Relaxed structures from a DFT study of an O vacancy in amorphous In-Ga-Zn oxide (In:Ga:Zn = 3:1:1)

They can include metastable forms and reference structures, such as a clean host or a free molecule. Learned potentials proposed many of the starting structures, and made any amorphous part.

A periodic cell (Ga14In42O97Zn14, charge +2), relaxed in HSE06:
167
Lattice="13.0071 0 0 0 13.0071 0 0 0 13.0071" pbc="T T T"
O 2.333 8.539 0.071
O 0.256 6.399 0.159
O 8.196 8.354 0.246
O 6.364 10.492 0.303
O 3.565 11.361 0.255
Ga 5.01 6.034 0.544
O 10.32 5.754 0.606
Zn 8.362 10.355 0.591
Zn 12.856 12.332 0.681
In 3.268 3.33 0.791
O 6.932 5.465 0.8
Ga 1.918 6.883 0.776
Ga 11.598 7.069 0.763
O 9.109 0.724 0.86
Ga 8.139 2.233 0.895
In 12.599 2.489 0.96
O 1.239 3.763 0.978
O 5.477 7.719 1.25
In 1.859 10.228 1.16
Ga 3.231 0.245 1.31
Ga 5 10.89 1.395
O 6.353 2.222 1.455
O 11.455 8.8 1.605
O 1.623 12.328 1.745
O 4.455 4.694 1.865
In 7.494 7.282 1.932
O 8.644 3.408 2.297
O 8.99 11.191 2.266
O 11.804 12.028 2.307
O 4.738 12.555 2.273
Zn 10.002 0.009 2.396
O 11.817 3.731 2.409
In 6.523 4.162 2.376
O 3.435 1.878 2.501
In 10.095 5.014 2.533
O 1.998 6.563 2.554
O 12.031 6.513 2.681
Zn 10.746 10.419 2.689
In 0.515 5.027 2.757
O 0.914 9.364 2.768
O 4.201 9.987 2.759
In 5.594 1.316 3.172
O 0.407 1.675 3.194
O 8.944 6.619 3.208
Ga 12.425 8.243 3.261
O 7.491 9.006 3.416
In 3.7 5.731 3.545
O 6.052 5.946 3.48
In 0.504 12.544 3.642
O 2.11 4.151 3.789
O 7.37 0.382 3.929
O 10.356 1.191 3.882
Ga 2.15 2.104 3.855
In 7.692 11.232 3.945
In 5.51 8.687 4.062
Zn 2.115 8.801 4.214
O 10.973 9.198 4.159
In 3.939 11.665 4.237
In 8.646 2.424 4.276
In 11.846 2.708 4.303
O 6.551 3.148 4.258
O 2.357 0.156 4.453
O 10.066 4.103 4.531
O 3.72 7.703 4.473
In 9.144 8.131 4.645
O 5.785 10.652 4.947
O 4.914 0.5 5.016
O 0.283 8.092 5.001
O 12.681 4.65 5.125
O 2.528 10.464 5.142
O 9.221 11.556 5.234
O 12.373 11.829 5.152
In 6.214 5.128 5.384
Zn 10.726 12.902 5.444
O 4.092 5.122 5.585
O 2.167 2.449 5.695
Ga 10.957 5.224 5.739
O 6.211 7.389 5.718
O 10.466 6.975 5.822
In 12.255 9.896 5.759
In 1.797 4.528 5.923
In 6.823 0.714 6.048
O 8.614 1.736 6.228
O 11.899 1.794 6.151
In 3.425 0.913 6.472
In 4.006 7.104 6.543
O 8.49 8.929 6.516
O 1.993 6.462 6.683
Ga 0.555 7.533 6.862
Zn 5.467 10.643 6.927
O 6.957 4.34 7.072
Zn 0.473 2.015 7.174
In 2.29 10.561 7.201
In 9.03 11.119 7.22
Ga 7.043 7.774 7.349
O 0.636 9.295 7.298
O 10.486 4.576 7.407
O 10.93 10.004 7.355
O 3.969 12.004 7.438
O 6.918 12.1 7.36
O 5.349 1.583 7.456
O 3.757 9.058 7.509
O 10.516 12.762 7.499
In 10.306 1.883 7.611
In 10.17 7.99 7.685
O 0.956 3.982 7.822
O 0.912 11.963 7.955
O 2.158 1.455 8.075
O 5.431 6.753 8.106
O 12.265 6.905 8.079
O 8.435 6.843 8.16
O 6.344 9.352 8.224
Zn 12.017 11.649 8.176
In 5.728 3.381 8.43
In 8.507 4.832 8.497
In 12.153 4.662 8.629
O 11.968 2.509 8.898
O 9.085 2.88 8.911
In 5.547 12.942 8.854
In 4.683 8.267 9.243
O 8.752 10.947 9.271
In 1.91 3.04 9.471
In 1.862 12.952 9.499
O 4.019 3.46 9.604
Ga 7.181 10.188 9.679
O 10.348 8.501 9.752
O 6.957 4.171 9.861
O 3.13 7.04 10.075
O 12.042 11.227 10.133
O 6.368 1.396 10.205
In 12.185 7.541 10.227
O 5.875 11.359 10.187
O 3.889 0.24 10.25
Zn 10.265 10.52 10.331
In 8.302 2.022 10.545
O 11.985 5.509 10.519
O 2.14 11.146 10.533
O 0.977 1.455 10.593
O 0.84 8.699 10.632
O 10.018 0.883 10.835
O 7.339 8.723 10.751
In 11.932 1.745 10.858
O 1.84 4.413 10.946
In 3.768 5.245 10.939
Ga 0.487 10.497 10.915
O 8.981 5.72 10.998
O 4.283 9.195 11.129
In 4.641 1.964 11.257
Ga 2.558 8.287 11.268
In 4.098 11.343 11.254
In 9.136 7.749 11.392
O 5.598 6.416 11.718
In 7.165 4.927 11.759
Zn 10.493 4.839 11.887
Zn 0.345 4.787 12.024
O 11.172 7.99 12.118
O 11.846 3.429 12.185
O 4.729 3.781 12.242
O 8.204 3.121 12.297
O 9.906 10.895 12.35
In 6.071 8.548 12.388
Zn 10.052 12.865 12.434
O 0.203 10.649 12.773
O 12.044 0.81 12.905
O 3.418 1.383 12.901
O 3.23 5.97 12.918
Zn 11.411 9.786 12.944

A periodic cell (Ga14In42O97Zn14, charge +2), relaxed in r2SCAN:
167
Lattice="13.0071 0 0 0 13.0071 0 0 0 13.0071" pbc="T T T"
O 0.232 6.331 0.106
O 2.292 8.501 0.097
O 3.652 11.249 0.138
O 8.169 8.352 0.31
O 6.444 10.518 0.291
O 10.3 5.83 0.542
Ga 4.947 6.054 0.479
Zn 11.593 10.394 0.615
In 3.202 3.464 0.733
O 6.848 5.501 0.74
Ga 11.635 7.136 0.659
Zn 8.429 10.337 0.687
O 9.018 0.733 0.786
Ga 1.852 6.848 0.787
Ga 8.102 2.274 0.855
In 12.557 2.374 1.043
In 1.886 10.362 0.979
O 1.158 3.74 1.052
O 5.372 7.73 1.211
Ga 3.289 0.433 1.299
O 1.615 12.659 1.257
O 6.323 2.262 1.445
Ga 5.063 10.949 1.359
O 12.075 8.733 1.572
O 4.42 4.744 1.897
In 7.381 7.288 1.978
O 11.624 11.801 2.083
Zn 10.018 0.031 2.224
O 4.758 12.635 2.183
O 8.608 3.443 2.266
O 11.746 3.691 2.406
In 6.491 4.206 2.357
O 8.885 11.247 2.369
O 3.459 1.967 2.506
In 10.088 5.033 2.474
O 1.884 6.577 2.584
In 0.454 4.974 2.803
O 11.889 6.404 2.782
O 4.402 10.07 2.821
O 1.273 10.217 2.903
O 0.324 1.588 3.107
In 5.561 1.375 3.2
O 8.903 6.594 3.182
In 0.467 12.277 3.156
Ga 12.215 8.136 3.327
O 6.087 6.017 3.495
O 7.44 8.963 3.495
Zn 10.564 10.934 3.517
In 3.6 5.706 3.598
O 10.328 1.164 3.789
Ga 2.083 1.907 3.797
O 2.061 4.063 3.858
O 7.325 0.465 4.042
In 7.588 11.295 4.003
O 2.257 12.979 4.064
In 8.638 2.427 4.233
In 5.466 8.704 4.169
Zn 2.158 8.958 4.167
O 10.897 9.176 4.176
In 3.908 11.672 4.242
In 11.83 2.646 4.277
O 6.538 3.169 4.269
O 10.028 4.071 4.513
O 3.683 7.689 4.471
In 9.133 8.095 4.597
O 0.32 8.276 4.846
O 12.2 11.823 4.82
O 4.85 0.523 5.07
O 12.636 4.558 5.117
O 5.824 10.676 5.074
O 9.304 11.545 5.163
In 6.268 5.139 5.372
O 2.838 10.335 5.388
Zn 10.705 0.036 5.463
O 4.137 5.016 5.591
O 2.051 2.143 5.681
Ga 10.922 5.176 5.703
O 10.474 6.94 5.799
In 12.397 10.019 5.75
O 6.09 7.357 5.928
In 1.67 4.334 5.95
In 6.85 0.89 6.14
O 11.967 1.677 6.138
O 8.749 1.762 6.243
O 1.878 6.427 6.329
O 8.57 9.008 6.465
In 3.9 6.962 6.593
In 3.612 1.02 6.668
Zn 0.62 0.97 6.789
Ga 0.567 7.533 6.813
O 7.07 4.34 7.048
Zn 5.577 10.718 7.017
Ga 7.256 7.914 7.229
In 9.095 11.193 7.233
O 0.699 9.298 7.282
O 10.992 10.048 7.291
O 10.561 4.442 7.37
In 2.457 10.418 7.411
O 7.004 12.177 7.386
O 10.534 12.834 7.517
O 5.427 1.727 7.583
In 10.444 2.023 7.638
O 4.031 11.991 7.582
In 10.276 8.01 7.671
O 0.82 12.141 7.661
O 3.686 8.726 7.782
O 1.151 4.328 7.957
O 12.267 6.941 8.032
O 2.135 1.422 8.133
O 8.471 6.833 8.082
O 6.312 9.193 8.226
Zn 11.961 11.655 8.208
In 5.465 3.921 8.329
O 4.945 6.06 8.296
In 12.222 4.73 8.6
In 8.545 4.82 8.584
In 5.662 12.986 8.964
O 12.316 2.575 9.066
O 9.403 2.984 9.136
O 8.808 10.819 9.276
In 1.623 2.953 9.43
In 4.765 7.83 9.389
In 1.901 12.845 9.436
O 3.885 3.35 9.594
O 10.329 8.45 9.738
Ga 7.22 10.063 9.658
O 6.937 3.973 9.82
O 2.945 6.884 10.15
O 2.169 10.901 10.133
O 12.022 11.126 10.051
O 5.898 11.237 10.094
O 3.88 0.169 10.277
In 12.128 7.499 10.334
O 6.43 1.166 10.517
In 8.27 2.045 10.543
O 11.973 5.457 10.532
Zn 10.273 10.401 10.501
O 0.822 8.612 10.635
O 7.337 8.608 10.742
O 9.942 0.789 10.795
Ga 0.475 10.396 10.805
O 0.785 0.84 10.867
In 11.795 1.732 10.914
In 3.586 5.095 10.905
O 8.897 5.677 10.911
O 4.268 9.062 11.105
In 4.103 11.201 11.118
In 4.639 1.991 11.211
O 1.778 3.982 11.182
Ga 2.526 8.216 11.293
In 9.144 7.685 11.491
O 5.517 6.482 11.602
In 7.018 4.892 11.697
Zn 10.326 4.728 11.915
Zn 0.236 4.687 12.06
O 11.121 8.071 12.132
O 4.841 3.866 12.182
O 8.284 3.217 12.29
O 11.729 3.387 12.261
In 6.077 8.584 12.411
Zn 10.055 12.823 12.437
O 9.997 10.868 12.478
O 0.34 10.87 12.595
Zn 0.621 12.875 12.576
O 3.406 1.536 12.848
O 11.93 0.74 12.942
O 3.134 5.832 12.943

A periodic cell (Ga14In42O97Zn14, charge +2), relaxed in HSE06:
167
Lattice="13.0071 0 0 0 13.0071 0 0 0 13.0071" pbc="T T T"
O 0.246 6.322 0.131
O 2.283 8.503 0.086
O 3.665 11.221 0.124
O 8.175 8.338 0.318
O 6.438 10.501 0.283
Ga 4.971 6.04 0.489
O 10.341 5.817 0.569
Ga 11.644 7.135 0.645
Zn 11.589 10.392 0.621
Zn 8.419 10.336 0.685
O 9.011 0.732 0.797
In 3.228 3.454 0.761
O 6.861 5.481 0.756
Ga 1.869 6.851 0.786
Ga 8.094 2.269 0.867
In 12.567 2.392 1.042
In 1.899 10.373 0.955
O 1.183 3.723 1.054
O 5.397 7.718 1.207
O 1.627 12.653 1.247
Ga 3.285 0.448 1.318
Ga 5.069 10.958 1.349
O 6.327 2.258 1.481
O 12.03 8.712 1.588
O 4.43 4.743 1.914
In 7.392 7.278 1.983
O 11.616 11.796 2.092
Zn 10.006 0.03 2.238
O 4.761 12.645 2.169
O 8.616 3.435 2.274
O 11.759 3.683 2.415
In 6.505 4.199 2.369
O 8.869 11.24 2.39
O 3.455 1.968 2.527
In 10.1 5.026 2.486
O 1.894 6.562 2.575
In 0.465 4.965 2.778
O 11.906 6.371 2.821
O 4.441 10.094 2.827
O 1.285 10.22 2.864
O 0.318 1.581 3.119
In 0.466 12.257 3.145
In 5.566 1.37 3.216
O 8.93 6.602 3.167
Ga 12.187 8.105 3.335
O 6.13 5.993 3.495
O 7.438 8.94 3.51
Zn 10.553 10.905 3.505
In 3.591 5.707 3.589
O 10.321 1.165 3.804
Ga 2.073 1.883 3.808
O 2.04 4.071 3.867
In 7.594 11.298 4.026
O 2.254 12.962 4.03
O 7.312 0.454 4.068
Zn 2.154 8.969 4.148
In 8.639 2.427 4.243
In 5.471 8.722 4.173
O 10.875 9.151 4.181
In 3.917 11.684 4.225
In 11.827 2.638 4.28
O 6.546 3.157 4.273
O 3.697 7.694 4.443
O 10.028 4.062 4.516
In 9.115 8.073 4.607
O 0.31 8.284 4.831
O 12.207 11.792 4.81
O 4.833 0.522 5.069
O 12.614 4.528 5.144
O 5.842 10.679 5.076
O 9.302 11.532 5.18
In 6.246 5.134 5.363
O 2.858 10.345 5.356
Zn 10.724 0.017 5.458
O 4.131 5.037 5.558
O 2.06 2.134 5.686
Ga 10.913 5.164 5.71
In 12.355 9.99 5.733
O 10.45 6.924 5.811
In 1.636 4.346 5.931
O 6.082 7.36 5.922
In 6.845 0.897 6.15
O 11.958 1.672 6.145
O 8.733 1.77 6.244
O 1.872 6.433 6.322
O 8.562 8.985 6.475
In 3.893 6.971 6.555
In 3.62 1.028 6.679
Zn 0.623 0.989 6.807
Ga 0.574 7.546 6.817
O 7.028 4.348 7.042
Zn 5.583 10.747 7.016
Ga 7.237 7.902 7.237
O 0.698 9.319 7.243
In 9.105 11.19 7.238
O 10.983 10.03 7.285
O 10.552 4.457 7.388
In 2.445 10.444 7.353
O 6.997 12.194 7.395
O 10.54 12.821 7.516
O 5.423 1.724 7.582
In 10.431 1.997 7.632
O 4.013 11.998 7.577
In 10.254 7.997 7.671
O 3.641 8.732 7.741
O 0.841 12.153 7.681
O 1.126 4.331 7.927
O 12.269 6.955 8.024
O 8.455 6.815 8.081
O 2.147 1.434 8.151
O 6.291 9.179 8.236
Zn 11.979 11.634 8.203
O 4.927 6.092 8.265
In 5.465 3.963 8.356
In 8.531 4.8 8.537
In 12.214 4.73 8.599
In 5.662 13.004 8.969
O 12.311 2.593 9.076
O 9.343 2.952 9.081
In 4.7 7.857 9.336
O 8.79 10.81 9.26
In 1.649 2.996 9.393
In 1.913 12.858 9.45
O 3.902 3.375 9.6
O 10.323 8.44 9.729
Ga 7.202 10.063 9.657
O 6.945 4.037 9.819
O 12.022 11.093 10.043
O 5.891 11.251 10.082
O 2.956 6.876 10.171
O 2.165 10.933 10.186
O 3.891 0.175 10.282
In 12.125 7.517 10.306
O 6.427 1.204 10.494
In 8.278 2.049 10.548
O 11.992 5.481 10.515
Zn 10.26 10.405 10.492
O 0.824 8.615 10.626
O 9.962 0.829 10.81
O 7.364 8.644 10.771
Ga 0.476 10.398 10.814
O 0.765 0.808 10.868
In 11.822 1.744 10.921
In 3.595 5.099 10.941
O 8.918 5.692 10.959
O 1.78 4 11.141
O 4.271 9.057 11.077
In 4.109 11.199 11.112
In 4.64 1.996 11.22
Ga 2.528 8.223 11.289
In 9.147 7.697 11.496
O 5.538 6.463 11.635
In 7.055 4.909 11.708
Zn 10.389 4.779 11.91
Zn 0.26 4.699 12.049
O 11.128 8.048 12.112
O 4.815 3.853 12.2
O 8.229 3.188 12.291
O 11.759 3.398 12.253
In 6.086 8.564 12.409
Zn 10.055 12.841 12.44
O 9.992 10.877 12.478
O 0.33 10.858 12.604
Zn 0.606 12.866 12.584
O 3.429 1.539 12.867
O 11.94 0.768 12.959
O 3.153 5.836 12.96

A periodic cell (Ga14In42O97Zn14, charge +2), relaxed in r2SCAN:
167
Lattice="13.0071 0 0 0 13.0071 0 0 0 13.0071" pbc="T T T"
O 0.253 6.374 0.11
O 2.362 8.519 0.058
Zn 11.34 9.795 0.073
O 8.189 8.358 0.238
O 3.607 11.353 0.244
O 6.401 10.503 0.319
O 10.307 5.722 0.528
Ga 4.994 6.036 0.503
Zn 12.824 12.302 0.639
O 6.906 5.485 0.738
Ga 1.917 6.856 0.731
Ga 11.595 7.036 0.722
Zn 8.403 10.338 0.67
O 9.039 0.708 0.782
Ga 8.13 2.257 0.839
In 3.287 3.366 0.758
In 12.615 2.436 0.919
O 1.236 3.744 0.956
In 1.877 10.222 1.146
O 5.433 7.722 1.222
Ga 3.261 0.242 1.264
O 6.349 2.24 1.421
Ga 5.027 10.882 1.413
O 11.51 8.695 1.594
O 1.625 12.347 1.665
O 4.492 4.691 1.884
In 7.465 7.285 1.926
Zn 9.994 0.091 2.29
O 8.651 3.408 2.26
In 6.552 4.187 2.347
O 8.984 11.237 2.317
O 11.781 12.096 2.29
O 4.756 12.55 2.282
O 11.818 3.697 2.355
O 3.467 1.876 2.478
In 10.128 5.005 2.482
O 1.998 6.576 2.527
In 0.523 5.009 2.724
O 12.022 6.467 2.699
O 0.944 9.438 2.814
O 4.224 9.976 2.787
In 5.587 1.333 3.161
O 0.438 1.667 3.155
O 8.964 6.6 3.155
Ga 12.436 8.264 3.198
Zn 10.689 10.844 3.322
O 7.488 8.981 3.435
In 3.69 5.708 3.546
O 6.115 6.034 3.468
In 0.528 12.531 3.565
O 10.363 1.193 3.836
Ga 2.182 2.063 3.832
O 2.127 4.121 3.764
O 7.374 0.444 3.983
In 7.66 11.288 3.974
In 5.508 8.65 4.095
O 6.571 3.174 4.247
Zn 2.142 8.764 4.219
O 11.056 9.205 4.188
In 8.661 2.422 4.251
In 11.868 2.7 4.253
In 3.944 11.643 4.274
O 2.366 0.101 4.409
O 10.073 4.095 4.492
O 3.73 7.649 4.508
In 9.256 8.135 4.526
O 4.913 0.521 5.044
O 0.321 8.055 4.975
O 5.815 10.632 4.99
O 12.308 11.765 5.008
O 12.692 4.613 5.095
O 9.38 11.523 5.102
O 2.604 10.376 5.232
In 6.3 5.141 5.341
Zn 10.805 13 5.46
O 4.167 5.03 5.564
O 2.173 2.381 5.678
Ga 10.968 5.201 5.703
O 10.48 6.954 5.794
In 12.418 9.888 5.793
In 1.776 4.442 5.897
O 6.137 7.353 5.898
In 6.789 0.874 6.108
O 11.914 1.743 6.098
O 8.661 1.771 6.248
O 8.607 9.017 6.392
In 3.47 0.918 6.537
O 1.971 6.362 6.629
In 3.981 6.966 6.604
Ga 0.562 7.451 6.825
O 7.071 4.365 7.033
Zn 5.555 10.671 6.972
Zn 0.456 1.953 7.183
Ga 7.304 7.936 7.18
In 9.112 11.183 7.162
O 0.708 9.191 7.337
O 11.009 10.03 7.34
In 2.403 10.427 7.307
O 6.99 12.143 7.319
O 10.515 4.498 7.354
O 5.349 1.719 7.538
O 4.039 11.952 7.466
O 10.556 12.791 7.491
In 10.324 1.961 7.607
O 3.793 8.847 7.645
In 10.295 7.996 7.661
O 0.971 3.93 7.814
O 0.947 11.852 7.951
O 2.122 1.382 8.082
O 8.482 6.88 8.106
O 12.263 6.859 8.057
O 6.359 9.205 8.189
Zn 12.038 11.65 8.196
In 5.479 3.888 8.292
O 4.967 6.093 8.329
In 12.165 4.625 8.619
In 8.531 4.852 8.563
O 12.062 2.427 8.851
In 5.612 12.997 8.88
O 9.315 3 9.08
O 8.778 10.855 9.202
In 4.791 7.954 9.319
In 1.849 2.952 9.505
In 1.87 12.871 9.517
O 3.954 3.389 9.632
Ga 7.202 10.114 9.632
O 10.368 8.492 9.728
O 6.912 4.007 9.815
O 3.016 7.035 10.124
O 5.881 11.28 10.066
O 3.898 0.208 10.235
O 12.021 11.292 10.156
In 12.185 7.499 10.263
Zn 10.27 10.486 10.335
O 6.448 1.143 10.469
In 8.273 2.04 10.514
O 11.918 5.463 10.507
O 0.957 1.351 10.641
O 0.795 8.717 10.628
O 2.148 11.062 10.579
O 7.314 8.638 10.7
O 9.974 0.815 10.769
In 11.892 1.662 10.826
In 3.686 5.223 10.897
O 8.91 5.685 10.887
Ga 0.437 10.501 10.945
O 1.77 4.355 10.961
O 4.321 9.161 11.098
In 4.692 1.967 11.229
Ga 2.539 8.38 11.229
In 4.154 11.31 11.224
In 9.136 7.709 11.384
O 5.548 6.456 11.632
In 7.06 4.884 11.692
Zn 10.363 4.713 11.85
Zn 0.26 4.75 12.007
O 11.799 3.371 12.148
O 11.143 8.001 12.107
O 4.822 3.82 12.203
O 8.301 3.197 12.273
O 9.883 10.861 12.345
In 6.073 8.572 12.385
Zn 9.995 12.82 12.377
O 0.175 10.609 12.799
O 11.968 0.761 12.884
O 3.441 1.415 12.873
O 3.206 5.838 12.943

A periodic cell (Ga14In42O97Zn14, charge +2), relaxed in HSE06:
167
Lattice="13.0071 0 0 0 13.0071 0 0 0 13.0071" pbc="T T T"
O 0.259 6.412 0.105
O 2.348 8.524 0.059
O 8.179 8.336 0.244
O 6.365 10.483 0.281
O 3.602 11.32 0.251
Ga 5.009 6.007 0.516
O 10.34 5.727 0.558
Zn 8.35 10.337 0.596
Zn 12.855 12.345 0.636
Ga 1.922 6.863 0.747
Ga 11.602 7.056 0.744
O 9.083 0.695 0.846
In 3.28 3.354 0.796
O 6.913 5.458 0.752
Ga 8.139 2.224 0.858
In 12.601 2.486 0.914
O 1.238 3.751 0.982
In 1.853 10.24 1.103
O 5.45 7.697 1.213
Ga 3.254 0.255 1.3
O 6.364 2.216 1.446
Ga 5.027 10.88 1.412
O 11.498 8.802 1.583
O 1.627 12.345 1.67
O 4.49 4.689 1.909
In 7.457 7.273 1.947
O 8.653 3.392 2.268
O 8.985 11.167 2.283
O 11.81 12.026 2.275
O 4.755 12.556 2.27
Zn 10.01 0 2.368
O 11.816 3.714 2.376
In 6.552 4.16 2.351
O 3.466 1.881 2.498
In 10.099 4.987 2.483
O 1.987 6.558 2.534
O 12.062 6.519 2.645
In 0.518 5.005 2.73
Zn 10.769 10.418 2.653
O 0.974 9.411 2.769
O 4.306 9.991 2.825
O 9.026 6.649 3.115
In 5.605 1.315 3.175
O 0.422 1.66 3.186
Ga 12.494 8.25 3.22
In 3.667 5.705 3.545
O 6.193 5.991 3.465
O 7.495 8.968 3.467
In 0.517 12.529 3.58
O 2.098 4.123 3.781
O 10.368 1.18 3.853
Ga 2.175 2.042 3.85
O 7.373 0.41 3.981
In 7.723 11.258 3.997
O 11.051 9.222 4.132
O 6.576 3.146 4.242
In 5.522 8.689 4.15
Zn 2.172 8.796 4.21
In 8.66 2.397 4.253
In 11.855 2.691 4.267
In 3.978 11.664 4.279
O 2.377 0.092 4.374
O 10.057 4.095 4.493
O 3.752 7.647 4.479
In 9.266 8.139 4.539
O 0.323 8.094 4.961
O 5.855 10.656 5.016
O 4.92 0.528 5.058
O 12.664 4.614 5.093
O 12.435 11.841 5.143
O 2.682 10.376 5.227
O 9.291 11.589 5.235
In 6.274 5.121 5.332
Zn 10.804 12.927 5.439
O 4.157 5.042 5.53
O 2.195 2.386 5.686
Ga 10.947 5.201 5.704
In 12.33 9.912 5.744
O 10.494 6.965 5.79
In 1.736 4.439 5.892
O 6.118 7.351 5.9
In 6.797 0.859 6.117
O 11.897 1.776 6.121
O 8.642 1.779 6.243
O 8.599 8.983 6.403
In 3.496 0.947 6.561
O 1.941 6.37 6.583
In 3.957 6.958 6.572
Ga 0.559 7.494 6.813
O 7.023 4.375 7.03
Zn 5.57 10.732 6.983
Zn 0.444 1.961 7.201
Ga 7.281 7.928 7.187
In 9.108 11.201 7.224
O 0.674 9.244 7.271
O 10.983 10.013 7.338
In 2.387 10.445 7.275
O 10.499 4.559 7.376
O 6.965 12.188 7.388
O 5.348 1.729 7.548
O 4.026 11.971 7.476
O 10.577 12.783 7.521
In 10.318 1.913 7.605
O 3.71 8.811 7.638
In 10.27 7.987 7.662
O 0.961 3.941 7.82
O 0.983 11.843 8.017
O 2.127 1.401 8.085
O 8.464 6.863 8.103
O 12.27 6.892 8.052
O 6.317 9.194 8.196
Zn 12.071 11.631 8.182
In 5.475 3.905 8.327
O 4.93 6.099 8.299
In 8.514 4.829 8.507
In 12.158 4.641 8.609
In 5.608 0.018 8.911
O 12.021 2.468 8.868
O 9.229 2.951 9
O 8.736 10.837 9.218
In 4.71 7.947 9.276
In 1.862 2.971 9.498
In 1.909 12.897 9.527
Ga 7.155 10.099 9.641
O 3.964 3.393 9.66
O 10.357 8.474 9.736
O 6.922 4.063 9.821
O 12.012 11.244 10.139
O 5.866 11.292 10.084
O 3.007 7.002 10.157
In 12.187 7.519 10.233
O 3.91 0.212 10.271
Zn 10.249 10.486 10.315
O 6.439 1.181 10.479
In 8.274 2.05 10.516
O 11.943 5.494 10.487
O 0.949 1.371 10.604
O 0.801 8.72 10.62
O 2.162 11.093 10.596
O 7.325 8.653 10.728
O 9.987 0.863 10.804
In 11.903 1.699 10.833
In 3.685 5.207 10.945
O 8.929 5.697 10.936
Ga 0.464 10.513 10.9
O 1.777 4.35 10.963
O 4.312 9.137 11.076
Ga 2.535 8.358 11.242
In 4.156 11.29 11.239
In 4.685 1.964 11.268
In 9.128 7.713 11.393
In 7.098 4.892 11.708
O 5.555 6.415 11.654
Zn 10.411 4.77 11.856
Zn 0.275 4.796 11.989
O 11.817 3.406 12.143
O 11.149 7.981 12.11
O 4.775 3.801 12.247
O 8.256 3.156 12.285
O 9.879 10.873 12.332
In 6.059 8.532 12.377
Zn 9.996 12.848 12.397
O 0.181 10.646 12.757
O 12.004 0.808 12.892
O 3.43 1.41 12.901
Zn 11.394 9.779 12.922
O 3.215 5.855 12.967
